Relaxed structures: Nb(110) on YOF(0001) (rhombohedral oxyfluoride structure)

The metal film is strained to fit the substrate, and the learned potential PET-MAD placed it. DFT then relaxed the substrate's upper half and the film's two nearest planes, with the rest of the film rigid.

The substrate's slab alone (20 F, 20 O and 20 Y atoms), relaxed in r2SCAN+rVV10:
60
Lattice="5.679 3.2788 0 -1.893 9.8363 0 0 0 31.6222" pbc="T T F"
F 1.892 3.277 5.5
F 5.678 3.277 5.5
F -0.001 6.556 5.5
F 3.785 6.556 5.5
F 1.892 9.835 5.5
Y 1.892 1.092 6.562
Y -0.001 4.37 6.562
Y 3.786 4.37 6.562
Y 1.892 7.649 6.562
Y 3.785 10.928 6.562
O -0.001 2.185 7.126
O 3.785 2.185 7.126
O 1.892 5.463 7.126
O -0.001 8.742 7.126
O 3.785 8.742 7.126
O 1.893 1.092 8.813
O 0 4.371 8.813
O 3.786 4.371 8.813
O 1.893 7.65 8.813
O 3.786 10.928 8.813
Y 0 2.185 9.375
Y 3.786 2.185 9.375
Y 1.893 5.464 9.375
Y 0 8.743 9.375
Y 3.786 8.743 9.375
F 0 0 10.426
F 1.893 3.279 10.426
F 0 6.557 10.426
F 3.786 6.558 10.426
F 1.893 9.836 10.426
F 0 2.186 11.783
F 3.786 2.186 11.783
F 1.893 5.465 11.783
F 0 8.743 11.783
F 3.786 8.743 11.783
Y 0 -0.001 12.832
Y 1.893 3.278 12.832
Y 0 6.557 12.832
Y 3.786 6.557 12.832
Y 1.893 9.836 12.832
O 1.893 1.092 13.394
O 0 4.371 13.394
O 3.785 4.371 13.394
O 1.893 7.65 13.394
O 3.785 10.929 13.394
O 1.892 3.278 15.077
O 5.678 3.278 15.077
O -0.001 6.556 15.077
O 3.785 6.556 15.077
O 1.892 9.835 15.077
Y 1.892 1.092 15.643
Y -0.001 4.371 15.643
Y 3.785 4.371 15.643
Y 1.892 7.649 15.643
Y 3.785 10.928 15.643
F -0.001 2.185 16.704
F 3.785 2.185 16.704
F 1.892 5.464 16.704
F -0.001 8.742 16.704
F 3.785 8.742 16.704

The strained film alone (32 Nb atoms), relaxed in r2SCAN+rVV10:
32
Lattice="5.679 3.2788 0 -1.893 9.8363 0 0 0 31.6222" pbc="T T F"
Nb 0.366 0.244 19.053
Nb 3.206 1.883 19.053
Nb 0.603 3.113 19.053
Nb 3.443 4.752 19.053
Nb 0.84 5.982 19.053
Nb 3.679 7.621 19.053
Nb 1.076 8.851 19.053
Nb 3.916 10.49 19.053
Nb 1.787 1.062 21.258
Nb 4.626 2.702 21.258
Nb 2.023 3.931 21.258
Nb -0.58 5.161 21.258
Nb 4.863 5.571 21.258
Nb 2.26 6.8 21.258
Nb -0.343 8.03 21.258
Nb 2.496 9.669 21.258
Nb 0.369 0.243 23.57
Nb 3.208 1.882 23.57
Nb 0.605 3.112 23.57
Nb 3.445 4.751 23.57
Nb 0.842 5.981 23.57
Nb 3.682 7.62 23.57
Nb 1.079 8.85 23.57
Nb 3.918 10.489 23.57
Nb 1.788 1.063 25.901
Nb 4.628 2.702 25.901
Nb 2.025 3.931 25.901
Nb -0.578 5.161 25.901
Nb 4.865 5.571 25.901
Nb 2.262 6.8 25.901
Nb -0.341 8.03 25.901
Nb 2.498 9.669 25.901
